Relaxed point defects in InSc4N5 (R-3m)

Each is one defect in a periodic cell, named by the atoms that it adds and removes. Nearby atoms may have rearranged, and its site needn't be the most stable one. Unless it was free, the lattice is the bulk crystal's, which may come from another functional.

One interstitial Sc atom (In9N45Sc37, charge +3), loosely relaxed in r2SCAN+rVV10:
91
Lattice="4.8074 8.3266 0 -4.8074 8.3266 0 0 3.7007 12.9905" pbc="T T T"
N 0.01 3.713 1.318
N 3.19 9.243 1.316
N 1.593 12.023 1.323
N -1.604 6.505 1.372
N 1.6 6.479 1.369
N -3.184 9.239 1.376
N -0.028 9.238 1.368
N -1.6 12.026 1.375
N -0.001 14.802 1.378
Sc 3.216 11.103 1.956
Sc 1.623 4.64 2.619
Sc -3.218 7.396 2.633
Sc -0.002 7.399 2.636
Sc 3.201 7.377 2.613
Sc -1.607 10.183 2.637
Sc -0.024 12.964 2.611
Sc 0.319 1.67 2.798
Sc -1.602 4.994 2.784
Sc 1.28 9.993 2.766
N 0.006 5.586 3.93
N -1.609 8.326 3.933
N 1.569 8.303 3.928
N -3.171 11.098 3.93
N -0.039 11.089 3.93
N -1.611 13.878 3.897
N 1.589 13.912 3.928
N 0.019 16.626 3.927
N 3.208 11.104 3.973
Sc 0.009 3.704 5.239
Sc 1.619 6.473 5.231
Sc 3.208 9.246 5.228
Sc -1.595 12.041 5.235
Sc 1.602 12.028 5.232
Sc -0.005 14.796 5.232
Sc -1.602 6.52 5.297
Sc -3.162 9.228 5.3
Sc -0.034 9.232 5.294
N -1.605 4.628 6.49
N 1.594 4.623 6.488
N -0.005 7.4 6.506
N 3.202 7.408 6.482
N -1.608 10.176 6.507
N 1.601 10.176 6.487
N 4.805 10.174 6.488
N 0.001 12.953 6.485
N 1.598 15.728 6.505
Sc 0.012 5.545 7.791
Sc -1.595 8.329 7.828
Sc 1.621 8.332 7.788
Sc -3.204 11.106 7.802
Sc 0.01 11.102 7.796
Sc 3.21 11.091 7.779
Sc -1.6 13.879 7.793
Sc 1.604 13.87 7.787
Sc -0.012 16.661 7.791
N -0.002 3.692 9.062
N -1.605 6.477 9.073
N 1.612 6.482 9.062
N -3.214 9.255 9.067
N 0.007 9.256 9.067
N 3.202 9.252 9.076
N -1.602 12.029 9.064
N 1.601 12.017 9.061
N -0.012 14.805 9.06
Sc 0.064 7.427 10.296
Sc 3.214 12.897 10.285
Sc 1.556 15.753 10.29
Sc -1.59 10.196 10.366
Sc 1.618 10.176 10.373
Sc -3.18 12.947 10.36
Sc -0.003 12.944 10.358
Sc -1.591 15.732 10.374
Sc 0.008 18.503 10.374
N 0.044 5.52 11.564
N 1.591 8.323 11.622
N -1.613 8.383 11.566
N -3.21 11.104 11.631
N -0.007 11.104 11.63
N 3.2 11.111 11.622
N -1.608 13.877 11.631
N 1.547 13.853 11.561
N 0 16.652 11.624
In -1.608 6.475 12.446
In -3.213 9.262 12.969
In 0.004 9.264 12.97
In 3.201 9.253 12.981
In -4.806 12.019 12.97
In -1.608 12.029 12.974
In 1.593 12.017 12.968
In -3.196 14.804 12.972
In -0.015 14.803 12.969

One interstitial In atom (In10N45Sc36, charge +3), loosely relaxed in r2SCAN+rVV10:
91
Lattice="4.8074 8.3266 0 -4.8074 8.3266 0 0 3.7007 12.9905" pbc="T T T"
In -3.215 5.569 0
In 0.008 5.564 0.003
In 3.203 5.552 0.01
In -1.598 8.327 0.009
In 1.598 8.313 0.002
In -3.185 11.1 0.001
In -0.017 11.104 0.004
N 0.13 3.762 1.369
N -1.598 6.481 1.398
N 1.604 6.473 1.392
N 3.229 9.084 1.367
N -3.191 9.246 1.401
N 0.004 9.252 1.396
N -1.605 12.03 1.392
N 1.452 12.127 1.369
N -0.002 14.803 1.388
In 3.178 11.097 1.541
Sc 1.623 4.643 2.643
Sc -3.218 7.396 2.634
Sc -0.008 7.399 2.642
Sc 3.192 7.363 2.643
Sc -1.61 10.179 2.64
Sc -0.043 12.969 2.649
Sc 0.251 1.706 2.836
Sc -1.605 4.92 2.849
Sc 1.333 10.025 2.857
N 3.191 11.103 3.825
N -1.609 13.877 3.943
N 0.004 5.585 3.963
N -1.607 8.327 3.951
N 1.568 8.3 3.967
N -3.176 11.094 3.963
N -0.043 11.091 3.974
N 1.588 13.913 3.968
N 0.021 16.629 3.962
Sc 0.019 3.711 5.246
Sc 1.609 6.473 5.243
Sc 3.21 9.235 5.226
Sc -1.603 12.035 5.245
Sc 1.588 12.04 5.241
Sc -0.002 14.801 5.241
Sc -1.605 6.524 5.301
Sc -3.164 9.228 5.295
Sc -0.047 9.228 5.301
N 1.589 4.624 6.503
N -0.007 7.401 6.528
N 3.202 7.413 6.493
N -1.607 10.173 6.529
N 1.61 10.181 6.488
N 4.794 10.181 6.483
N 3.203 12.946 6.495
N 0.004 12.952 6.504
N 1.603 15.73 6.527
Sc 0.011 5.545 7.79
Sc -1.601 8.332 7.825
Sc 1.634 8.343 7.775
Sc -3.204 11.105 7.803
Sc 0.008 11.105 7.797
Sc 3.208 11.078 7.757
Sc -1.598 13.879 7.797
Sc 1.599 13.871 7.788
Sc -0.024 16.668 7.779
N 0.003 3.683 9.058
N -1.602 6.474 9.103
N 1.622 6.484 9.056
N -3.223 9.262 9.062
N 0.019 9.263 9.064
N 3.204 9.253 9.074
N -1.6 12.031 9.07
N 1.602 12.013 9.062
N -0.017 14.81 9.057
Sc 0.131 7.467 10.235
Sc 3.214 12.821 10.228
Sc 1.492 15.791 10.242
Sc -1.586 10.208 10.373
Sc 1.622 10.177 10.38
Sc -3.168 12.941 10.364
Sc -0.009 12.94 10.368
Sc -1.59 15.735 10.384
Sc 0.005 18.504 10.382
N 0.104 5.486 11.56
N 1.592 8.323 11.616
N -1.617 8.442 11.564
N -3.201 11.104 11.633
N -0.004 11.106 11.635
N 3.201 11.108 11.613
N 1.507 13.832 11.568
N -1.602 13.874 11.634
N -0.004 16.653 11.611
In -1.586 6.476 12.079
In -4.794 12.01 12.986

N in place of one Sc atom (In9N46Sc35, charge +2), loosely relaxed in r2SCAN+rVV10:
90
Lattice="4.8074 8.3266 0 -4.8074 8.3266 0 0 3.7007 12.9905" pbc="T T T"
In 1.585 2.766 0.024
In -0.006 5.539 0.025
In 3.215 5.571 0.012
In -1.618 8.331 0.028
In 1.625 8.338 0.019
In 0.014 11.108 0.015
In 1.596 13.88 0.011
N 0.002 3.703 1.366
N -1.596 6.481 1.361
N 1.609 6.483 1.35
N -3.205 9.255 1.368
N 0.012 9.256 1.354
N 3.208 9.255 1.353
N -1.596 12.035 1.354
N 1.611 12.03 1.365
N 0.007 14.812 1.369
Sc -0.004 1.855 2.615
Sc -1.625 4.621 2.604
Sc 1.601 4.619 2.591
Sc -3.214 7.413 2.616
Sc -0.015 7.416 2.59
Sc -1.617 10.18 2.631
Sc 1.596 10.18 2.62
Sc -0.013 12.965 2.619
Sc 3.201 7.408 2.657
N 0.028 5.571 3.895
N -1.586 8.336 3.894
N -3.192 11.114 3.893
N 0.004 11.108 3.918
N 3.2 11.109 3.908
N 1.6 13.879 3.908
N 1.632 8.323 3.955
N -1.598 13.908 3.951
N -0.012 16.652 3.955
Sc 1.512 6.432 5.12
Sc 0.006 3.706 5.164
Sc -1.605 6.491 5.163
Sc -3.234 9.245 5.243
Sc -0.009 9.26 5.195
Sc 3.25 9.325 5.231
Sc -1.605 12.034 5.198
Sc 1.585 12.032 5.186
Sc 0.079 14.822 5.237
N -0.007 1.999 6.409
N -3.088 7.326 6.408
N 1.619 4.673 6.488
N 0.042 7.396 6.489
N -1.623 10.172 6.504
N 1.607 10.174 6.51
N 3.194 12.95 6.505
N -0.006 12.965 6.509
N -1.346 15.882 6.887
Sc 3.25 11.121 7.693
Sc 1.629 13.926 7.698
Sc -0.013 5.551 7.769
Sc -1.708 8.331 7.767
Sc 1.455 8.335 7.774
Sc -3.258 11.024 7.77
Sc 0.009 11.113 7.78
Sc -1.675 13.763 7.783
N -0.873 16.156 8.143
N 3.457 8.909 8.82
N -0.175 15.192 8.821
N -0.02 3.658 9.069
N -1.654 6.488 9.068
N 1.567 6.458 9.087
N 0.05 9.259 9.087
N 1.582 12.019 9.096
N -1.573 12.076 9.088
N -3.088 9.327 9.167
Sc 3.173 12.936 10.339
Sc -0.017 7.386 10.363
Sc -1.605 10.175 10.374
Sc 1.524 10.216 10.442
Sc -3.229 12.946 10.366
Sc -0.004 12.862 10.447
Sc 1.632 15.816 10.36
Sc 0.092 18.488 10.356
Sc -1.662 15.691 10.51
N -0.013 5.548 11.623
N -1.606 8.332 11.631
N 1.597 8.34 11.599
N -3.205 11.104 11.632
N 0.019 11.117 11.625
N 3.199 11.067 11.571
N -1.597 13.87 11.608
N 1.559 13.901 11.571
N -0.021 16.648 11.61
In 4.798 12.025 12.981
In 3.197 14.8 12.975

N in place of one Sc atom (In9N46Sc35, charge -2, atomic moments summing to 1.4 μB), loosely relaxed in r2SCAN+rVV10:
90
Lattice="4.8074 8.3266 0 -4.8074 8.3266 0 0 3.7007 12.9905" pbc="T T T"
In -0.002 5.561 0.002
In -1.614 8.343 0.008
In 1.612 8.342 0.011
N 0.004 3.703 1.344
N -1.61 6.49 1.35
N -1.592 12.042 1.335
N 1.599 12.043 1.332
N 1.611 6.487 1.353
N -3.211 9.265 1.37
N 0.001 9.275 1.353
N 3.216 9.264 1.37
N 0.001 14.817 1.358
Sc -0.009 1.861 2.624
Sc -1.61 4.636 2.611
Sc 1.599 4.638 2.605
Sc -3.212 7.408 2.624
Sc -0.006 7.416 2.608
Sc 3.195 7.41 2.629
Sc -1.616 10.181 2.62
Sc 1.601 10.18 2.625
Sc -0.007 12.975 2.62
N -0.004 5.558 3.848
N -1.592 8.345 3.877
N 1.582 8.346 3.872
N -3.195 11.122 3.89
N -0.002 11.118 3.915
N 3.188 11.128 3.883
N -1.603 13.871 3.876
N 1.601 13.873 3.877
N -0.002 16.663 3.919
Sc 0.007 3.703 5.19
Sc -1.587 6.491 5.174
Sc 1.59 6.484 5.18
Sc 0.005 9.254 5.206
Sc -1.605 12.034 5.187
Sc 1.611 12.034 5.189
Sc -3.234 9.234 5.254
Sc 3.252 9.234 5.268
Sc 0.002 14.864 5.267
N -0.005 1.973 6.404
N -3.076 7.35 6.366
N 3.074 7.356 6.36
N -1.604 4.64 6.491
N 1.602 4.642 6.483
N 0 7.41 6.475
N -1.61 10.186 6.486
N 1.611 10.185 6.486
N -0.002 12.987 6.502
Sc -1.643 13.893 7.719
Sc 1.649 13.903 7.714
Sc 0.002 5.561 7.762
Sc -1.652 8.341 7.765
Sc 1.66 8.34 7.765
Sc -3.234 11.049 7.777
Sc 0.006 11.117 7.789
Sc 3.246 11.055 7.773
N -0.013 15.635 8.455
N 0.003 3.707 9.061
N -1.619 6.498 9.058
N 1.623 6.496 9.058
N 0.003 9.268 9.071
N -1.592 12.046 9.074
N 1.596 12.044 9.08
N -3.08 9.348 9.161
N 3.079 9.35 9.168
N 0.005 14.599 9.228
Sc 0.013 7.43 10.347
Sc -1.625 15.818 10.34
Sc 1.655 15.819 10.349
Sc 0.013 18.477 10.283
Sc -1.59 10.198 10.358
Sc 1.609 10.202 10.359
Sc 0.015 12.892 10.427
Sc -3.182 12.959 10.359
Sc 3.203 12.96 10.358
N -0.004 5.569 11.6
N -1.6 8.326 11.621
N 1.593 8.327 11.623
N -3.216 11.126 11.637
N 3.207 11.128 11.64
N -1.617 13.893 11.628
N 1.613 13.893 11.627
N -0.002 16.661 11.573
N -0.005 11.115 11.674
In -0.001 3.712 12.971
In -1.603 6.483 12.983
In 1.604 6.484 12.979
In -3.211 9.274 12.976
In 3.208 9.273 12.973
In 0 14.817 12.967

N in place of one Sc atom (In9N46Sc35, charge -4), loosely relaxed in r2SCAN+rVV10:
90
Lattice="4.8074 8.3266 0 -4.8074 8.3266 0 0 3.7007 12.9905" pbc="T T T"
In 0.003 0.005 0.003
In -1.603 2.784 -0.001
In 0.002 5.556 0.01
In -1.602 8.338 0.009
In 1.611 8.337 0.021
N -0.005 3.687 1.367
N -1.623 6.48 1.378
N 1.608 6.477 1.377
N -3.215 9.254 1.392
N -0.008 9.268 1.373
N 3.215 9.255 1.399
N -1.595 12.026 1.353
N 1.592 12.031 1.363
N -0.001 14.811 1.387
Sc -0.005 1.859 2.643
Sc -1.619 4.63 2.634
Sc 1.6 4.624 2.619
Sc -0.015 7.411 2.625
Sc -0.016 12.969 2.65
Sc -3.212 7.402 2.652
Sc 3.184 7.399 2.655
Sc -1.617 10.176 2.651
Sc 1.595 10.173 2.652
N -0.032 5.535 3.846
N -1.603 8.338 3.899
N 1.555 8.34 3.866
N -3.199 11.107 3.899
N -0.006 11.109 3.934
N 3.184 11.102 3.916
N -1.622 13.841 3.864
N 1.587 13.87 3.912
N -0.012 16.655 3.962
Sc 1.512 6.431 5.143
Sc -0.003 3.704 5.216
Sc -1.607 6.482 5.223
Sc 0.001 9.242 5.233
Sc -1.614 12.042 5.225
Sc 1.611 12.047 5.241
Sc -3.249 9.231 5.304
Sc 3.251 9.257 5.282
Sc 0 14.87 5.309
N 2.906 7.237 6.238
N 0.042 2.015 6.441
N -3.037 7.36 6.439
N -1.604 4.631 6.497
N 1.588 4.612 6.488
N -0.024 7.402 6.483
N -1.596 10.187 6.509
N 1.627 10.171 6.508
N -0.001 12.983 6.515
N -0.982 16.087 7.055
Sc 0.006 5.56 7.776
Sc -1.646 8.328 7.781
Sc 1.693 8.326 7.783
Sc -3.231 11.072 7.781
Sc 0.016 11.107 7.817
Sc 3.257 11.052 7.803
Sc -1.572 13.925 7.794
Sc 1.579 13.956 7.803
N 0.016 3.716 9.087
N -1.584 6.489 9.087
N 1.635 6.494 9.062
N 0.025 9.271 9.095
N -1.575 12.044 9.095
N 1.61 12.034 9.097
N -3.091 9.319 9.174
N 3.132 9.378 9.242
N 0.067 14.685 9.238
Sc -1.516 15.776 10.268
Sc 1.581 15.763 10.3
Sc 0.017 18.466 10.297
Sc 0.022 7.429 10.365
Sc -1.592 10.184 10.368
Sc 1.619 10.19 10.386
Sc -3.176 12.956 10.369
Sc 0.02 12.96 10.385
Sc 3.212 12.958 10.369
N 0.012 5.562 11.618
N -1.58 8.327 11.649
N 1.603 8.323 11.649
N -1.614 13.891 11.645
N 0.014 16.669 11.627
N -3.202 11.131 11.655
N 0.005 11.112 11.706
N 3.22 11.135 11.675
N 1.636 13.88 11.669
In -3.202 9.26 12.981
In 3.211 9.26 12.976
In -3.193 14.812 12.978
In 0.004 14.809 12.977

N in place of one Sc atom (In9N46Sc35, charge -1, atomic moments summing to 0.7 μB), loosely relaxed in r2SCAN+rVV10:
90
Lattice="4.8074 8.3266 0 -4.8074 8.3266 0 0 3.7007 12.9905" pbc="T T T"
In 1.597 2.78 0.002
In -0.004 5.569 0.018
In -1.613 8.35 0.011
In 1.615 8.35 0.013
N -1.598 12.036 1.337
N 1.597 12.04 1.336
N 0.002 3.702 1.354
N -1.61 6.492 1.355
N 1.608 6.485 1.358
N -3.21 9.264 1.369
N -0.006 9.272 1.356
N 3.213 9.26 1.372
N -0.001 14.815 1.364
Sc -0.016 1.855 2.624
Sc -1.615 4.631 2.611
Sc 1.597 4.631 2.609
Sc -3.221 7.405 2.629
Sc -0.009 7.415 2.61
Sc 3.192 7.407 2.631
Sc -1.623 10.178 2.624
Sc 1.599 10.176 2.628
Sc -0.011 12.969 2.624
N -0.011 5.557 3.853
N -1.61 8.333 3.897
N 1.582 8.339 3.875
N -3.201 11.109 3.895
N -0.006 11.109 3.916
N 3.191 11.121 3.882
N -1.606 13.865 3.88
N 1.6 13.872 3.883
N -0.005 16.658 3.928
Sc 0.005 3.702 5.177
Sc -1.587 6.482 5.17
Sc 1.584 6.48 5.175
Sc -0.005 9.242 5.202
Sc -1.612 12.024 5.182
Sc 1.606 12.015 5.171
Sc -3.244 9.242 5.257
Sc 3.237 9.231 5.261
Sc -0.006 14.843 5.255
N -0.007 1.969 6.406
N -3.106 7.319 6.421
N 3.075 7.345 6.369
N -1.593 4.62 6.478
N 1.597 4.631 6.475
N -0.006 7.404 6.476
N -1.609 10.177 6.491
N 1.608 10.178 6.489
N 0.001 12.978 6.504
Sc 1.716 13.845 7.67
Sc -1.672 13.868 7.688
Sc 0.013 5.554 7.752
Sc -1.641 8.339 7.768
Sc 1.645 8.335 7.763
Sc -3.226 11.05 7.771
Sc 3.259 11.042 7.757
Sc 0.003 11.116 7.79
N 0.015 15.703 8.405
N 0.007 3.7 9.058
N -1.613 6.497 9.06
N 1.629 6.498 9.054
N 0.009 9.27 9.079
N -1.584 12.064 9.075
N 1.592 12.064 9.08
N 0.014 14.716 9.138
N -3.072 9.35 9.168
N 3.1 9.312 9.171
Sc 0.006 7.426 10.344
Sc 0.02 18.486 10.3
Sc -1.582 10.21 10.363
Sc 1.598 10.209 10.368
Sc 0.013 12.892 10.426
Sc -3.18 12.966 10.351
Sc 3.213 12.965 10.358
Sc -1.693 15.845 10.416
Sc 1.692 15.84 10.379
N 0.005 5.575 11.602
N -1.582 8.34 11.63
N 1.581 8.346 11.632
N -3.203 11.137 11.635
N 3.206 11.129 11.632
N -1.595 13.917 11.589
N 1.607 13.903 11.607
N 0.002 16.658 11.568
N 0.005 11.135 11.657
In 0.001 3.715 12.973
In -1.602 6.481 12.988
In -3.209 9.279 12.985
In 3.214 9.282 12.989
In 0.005 14.819 12.973

N in place of one Sc atom (In9N46Sc35, charge -3, atomic moments summing to 0.7 μB), loosely relaxed in r2SCAN+rVV10:
90
Lattice="4.8074 8.3266 0 -4.8074 8.3266 0 0 3.7007 12.9905" pbc="T T T"
In -1.606 2.781 0.001
In 0.001 5.554 0.01
In -1.602 8.335 0.007
In 1.609 8.336 0.021
N -0.002 3.692 1.373
N -1.617 6.479 1.377
N 1.611 6.478 1.375
N -3.213 9.256 1.387
N -0.006 9.269 1.371
N 3.218 9.257 1.393
N -1.594 12.032 1.36
N 1.594 12.035 1.364
N 0.003 14.81 1.381
Sc -0.001 1.857 2.639
Sc -1.612 4.625 2.627
Sc 1.602 4.622 2.614
Sc -3.198 7.409 2.629
Sc -0.006 7.415 2.622
Sc 3.191 7.401 2.647
Sc -1.611 10.176 2.648
Sc 1.6 10.17 2.649
Sc -0.009 12.957 2.629
N -0.018 5.549 3.861
N -1.597 8.34 3.901
N 1.567 8.342 3.875
N -3.193 11.112 3.897
N -0.002 11.111 3.932
N 3.188 11.106 3.915
N -1.608 13.862 3.889
N 1.589 13.874 3.91
N -0.006 16.652 3.956
Sc 0.003 3.709 5.214
Sc 1.528 6.439 5.151
Sc -1.592 6.481 5.219
Sc 0.002 9.248 5.231
Sc -1.61 12.043 5.224
Sc 1.619 12.033 5.235
Sc 0.071 14.823 5.242
Sc -3.244 9.242 5.287
Sc 3.259 9.266 5.28
N 2.962 7.268 6.288
N 0.041 2.021 6.434
N -3.067 7.346 6.416
N -1.602 4.632 6.497
N 1.596 4.623 6.493
N -0.003 7.405 6.488
N -1.603 10.184 6.51
N 1.622 10.176 6.511
N 0.003 12.982 6.514
N -0.937 16.122 7.068
Sc 0.004 5.56 7.781
Sc -1.673 8.335 7.795
Sc 1.605 8.374 7.841
Sc -3.236 11.079 7.778
Sc 0.002 11.121 7.818
Sc 3.251 11.06 7.803
Sc -1.569 13.921 7.806
Sc 1.581 13.941 7.807
N 0.011 3.709 9.086
N -1.594 6.488 9.086
N 1.628 6.499 9.065
N 0.015 9.262 9.087
N -1.582 12.043 9.094
N 1.605 12.032 9.096
N -3.098 9.311 9.169
N 3.099 9.347 9.208
N 0.055 14.677 9.236
Sc -1.535 15.763 10.287
Sc 1.57 15.752 10.307
Sc 0.014 18.46 10.291
Sc 0.005 7.42 10.385
Sc -1.603 10.185 10.374
Sc 1.615 10.198 10.402
Sc -3.183 12.954 10.372
Sc 0.013 12.959 10.392
Sc 3.206 12.955 10.371
N 0.006 5.558 11.619
N -3.21 11.123 11.648
N 0.005 16.664 11.623
N -1.586 8.324 11.651
N 1.599 8.32 11.652
N 0.002 11.103 11.699
N 3.215 11.123 11.662
N -1.62 13.886 11.651
N 1.631 13.876 11.671
In 0 3.702 12.988
In -3.203 9.258 12.977
In 3.21 9.258 12.977
In -3.195 14.81 12.982
In 0.002 14.806 12.978

N in place of one In atom (In8N46Sc36, charge +2), loosely relaxed in r2SCAN+rVV10:
90
Lattice="4.8074 8.3266 0 -4.8074 8.3266 0 0 3.7007 12.9905" pbc="T T T"
In -0.008 11.097 0.007
N -0.007 16.651 1.098
N -3.639 9.001 1.231
N 3.626 8.995 1.236
N -0.012 15.3 1.236
N -0.004 3.665 1.354
N -1.632 6.486 1.356
N 1.626 6.488 1.353
N -0.001 9.249 1.366
N -1.603 12.023 1.364
N 1.597 12.021 1.369
Sc -1.611 4.619 2.598
Sc 1.597 4.619 2.601
Sc -0.008 7.4 2.598
Sc -0.006 1.926 2.74
Sc -3.139 7.355 2.741
Sc 3.125 7.354 2.739
Sc -1.549 10.208 2.675
Sc 1.539 10.205 2.662
Sc -0.009 12.883 2.669
N -0.007 5.546 3.896
N -1.616 8.344 3.867
N 1.597 8.341 3.875
N -3.2 11.084 3.869
N -0.009 11.098 3.858
N 3.182 11.082 3.873
N -1.597 13.867 3.872
N 1.572 13.866 3.863
N -0.011 16.648 3.934
Sc 0.002 3.717 5.241
Sc -1.584 6.458 5.242
Sc 1.587 6.459 5.242
Sc -3.212 9.244 5.241
Sc 0.006 9.235 5.249
Sc 3.214 9.242 5.238
Sc -1.609 12.03 5.252
Sc 1.617 12.032 5.254
Sc 0.004 14.803 5.251
N 1.593 4.616 6.472
N -0.014 7.394 6.451
N 3.194 7.39 6.48
N -1.614 10.179 6.461
N 1.592 10.18 6.458
N 4.799 10.183 6.492
N -0.012 12.944 6.467
N 3.197 12.944 6.468
N 1.597 15.719 6.478
Sc 0.009 5.544 7.835
Sc -1.602 8.321 7.798
Sc 1.613 8.319 7.792
Sc -3.204 11.095 7.821
Sc 0.005 11.099 7.792
Sc 3.217 11.096 7.825
Sc -1.61 13.873 7.826
Sc 1.618 13.873 7.825
Sc 0.005 16.661 7.824
N -0.008 9.247 9.02
N -0.008 3.701 9.074
N -1.619 6.481 9.054
N 1.602 6.481 9.056
N -3.208 9.233 9.061
N 3.191 9.231 9.054
N -1.595 12.029 9.062
N 1.579 12.032 9.056
N -0.008 14.796 9.104
Sc 0.005 7.409 10.346
Sc -1.591 10.174 10.34
Sc 1.601 10.173 10.338
Sc 0.007 12.935 10.374
Sc -1.605 15.733 10.378
Sc 1.622 15.732 10.373
Sc -3.243 12.921 10.451
Sc 3.258 12.92 10.455
Sc 0.006 18.556 10.453
N -0.011 5.63 11.535
N -3.144 11.055 11.535
N 3.123 11.057 11.537
N -1.61 8.325 11.613
N 1.588 8.326 11.613
N -0.01 11.092 11.616
N -1.632 13.864 11.689
N 1.608 13.866 11.688
N -0.011 16.669 11.687
In -1.545 6.467 12.91
In 1.531 6.468 12.909
In -3.185 9.306 12.911
In 3.166 9.305 12.91
In -1.646 11.972 12.91
In 1.628 11.969 12.908
In -0.009 9.247 12.962

N in place of one In atom (In8N46Sc36, charge -2, atomic moments summing to 1.4 μB), loosely relaxed in r2SCAN+rVV10:
90
Lattice="4.8074 8.3266 0 -4.8074 8.3266 0 0 3.7007 12.9905" pbc="T T T"
In -1.713 8.331 -0.001
In -0.01 11.088 0.02
N -0.003 15.856 0.934
N -0.003 3.728 1.347
N -1.636 6.492 1.348
N 1.631 6.494 1.347
N -1.601 12.07 1.35
N -0.001 9.25 1.364
N 1.592 12.069 1.36
N -0.009 14.664 1.422
N -3.088 9.376 1.477
N 3.079 9.37 1.482
Sc -0.008 1.827 2.544
Sc -1.625 4.64 2.608
Sc 1.603 4.637 2.605
Sc -0.009 7.428 2.591
Sc -3.181 7.498 2.609
Sc 3.166 7.499 2.597
Sc -1.594 10.21 2.631
Sc 1.574 10.216 2.622
Sc -0.01 12.927 2.665
N -0.005 5.568 3.896
N -1.595 8.339 3.915
N 1.581 8.338 3.92
N -3.207 11.139 3.935
N 3.192 11.139 3.935
N -1.613 13.889 3.921
N 1.604 13.892 3.922
N -0.005 16.665 3.899
N -0.009 11.142 3.952
Sc -0.007 3.705 5.181
Sc -1.615 6.49 5.198
Sc 1.605 6.489 5.193
Sc -3.213 9.277 5.208
Sc -0.004 9.264 5.213
Sc 3.201 9.277 5.203
Sc -1.616 12.049 5.219
Sc 1.601 12.048 5.217
Sc -0.005 14.822 5.199
N -0.004 1.856 6.488
N -1.601 4.637 6.503
N 1.592 4.637 6.505
N -0.005 7.4 6.481
N 3.203 7.412 6.479
N -1.617 10.184 6.482
N 1.607 10.184 6.485
N -0.005 12.972 6.5
N 1.593 15.739 6.482
Sc 0.001 5.549 7.793
Sc -1.602 8.325 7.78
Sc 1.604 8.326 7.774
Sc -3.209 11.109 7.808
Sc 0.001 11.108 7.777
Sc 3.211 11.109 7.806
Sc -1.614 13.873 7.799
Sc 1.613 13.873 7.801
Sc 0 16.668 7.806
N -0.006 9.252 9.025
N -0.004 3.693 9.083
N -1.615 6.485 9.055
N 1.609 6.483 9.057
N -3.202 9.237 9.055
N 3.193 9.236 9.054
N -1.594 12.022 9.054
N 1.585 12.024 9.051
N -0.005 14.802 9.083
Sc 1.595 10.174 10.347
Sc 0.007 7.387 10.356
Sc -1.584 10.177 10.35
Sc 0.007 12.932 10.39
Sc -1.61 15.712 10.358
Sc 1.621 15.712 10.359
Sc -3.238 12.913 10.451
Sc 3.253 12.913 10.454
Sc 0.007 18.542 10.458
N -0.007 5.601 11.534
N -3.136 11.035 11.538
N 3.121 11.038 11.541
N -1.594 8.297 11.6
N 1.578 8.299 11.601
N -0.009 11.103 11.624
N -1.611 13.875 11.623
N 1.593 13.875 11.625
N -0.008 16.647 11.642
In -3.146 9.22 12.895
In 3.132 9.218 12.895
In -1.55 6.383 12.98
In 1.54 6.383 12.982
In -0.008 9.262 12.964
In 1.695 12.03 12.986

N in place of one In atom (In8N46Sc36, charge +1, atomic moments summing to 0.7 μB), loosely relaxed in r2SCAN+rVV10:
90
Lattice="4.8074 8.3266 0 -4.8074 8.3266 0 0 3.7007 12.9905" pbc="T T T"
In -0.007 11.097 0.005
N -0.008 16.648 1.003
N -3.601 9.023 1.256
N 3.58 9.022 1.262
N -0.011 15.244 1.262
N -0.005 3.67 1.356
N -1.628 6.483 1.359
N 1.62 6.484 1.354
N -0.001 9.249 1.367
N -1.603 12.021 1.366
N 1.599 12.02 1.368
Sc -1.612 4.619 2.597
Sc 1.595 4.618 2.601
Sc -0.009 7.399 2.597
Sc -0.007 1.893 2.715
Sc -3.171 7.371 2.716
Sc 3.154 7.371 2.712
Sc -1.564 10.198 2.671
Sc 1.553 10.197 2.659
Sc -0.007 12.899 2.665
N -0.009 5.545 3.9
N -1.612 8.34 3.88
N 1.592 8.337 3.888
N -3.199 11.088 3.881
N -0.011 11.097 3.862
N 3.183 11.087 3.887
N -1.602 13.862 3.882
N 1.578 13.864 3.879
N -0.011 16.649 3.945
Sc 0 3.712 5.232
Sc -1.59 6.462 5.234
Sc 1.592 6.462 5.23
Sc -3.21 9.243 5.239
Sc 0.004 9.235 5.243
Sc 3.21 9.243 5.237
Sc -1.61 12.032 5.247
Sc 1.616 12.031 5.246
Sc 0.001 14.802 5.247
N 1.593 4.618 6.479
N -0.01 7.393 6.458
N 3.195 7.39 6.484
N -1.614 10.179 6.467
N 1.593 10.179 6.467
N 4.8 10.181 6.496
N -0.009 12.948 6.472
N 3.198 12.947 6.474
N 1.595 15.719 6.482
Sc 0.006 5.546 7.828
Sc -1.6 8.32 7.798
Sc 1.613 8.319 7.794
Sc -3.205 11.098 7.818
Sc 0.004 11.102 7.791
Sc 3.217 11.098 7.821
Sc -1.61 13.872 7.824
Sc 1.618 13.873 7.827
Sc 0.004 16.661 7.826
N -0.009 9.249 9.021
N -0.007 3.701 9.073
N -1.618 6.483 9.055
N 1.603 6.482 9.055
N -3.205 9.233 9.059
N 3.192 9.233 9.054
N -1.595 12.029 9.061
N 1.579 12.03 9.055
N -0.007 14.798 9.102
Sc 0.007 7.409 10.349
Sc -1.59 10.175 10.346
Sc 1.6 10.171 10.344
Sc -3.243 12.922 10.449
Sc 0.008 12.936 10.378
Sc -1.605 15.733 10.382
Sc 1.622 15.734 10.38
Sc 3.259 12.921 10.452
Sc 0.008 18.555 10.451
N -0.01 5.632 11.521
N -3.141 11.056 11.522
N 3.123 11.056 11.522
N -1.611 8.324 11.617
N 1.592 8.324 11.617
N -0.01 11.097 11.62
N -1.627 13.867 11.676
N 1.605 13.868 11.674
N -0.011 16.666 11.674
In -1.542 6.443 12.921
In 1.527 6.446 12.92
In -3.202 9.32 12.923
In 3.184 9.319 12.921
In -1.666 11.98 12.922
In 1.652 11.978 12.92
In -0.008 9.248 12.963
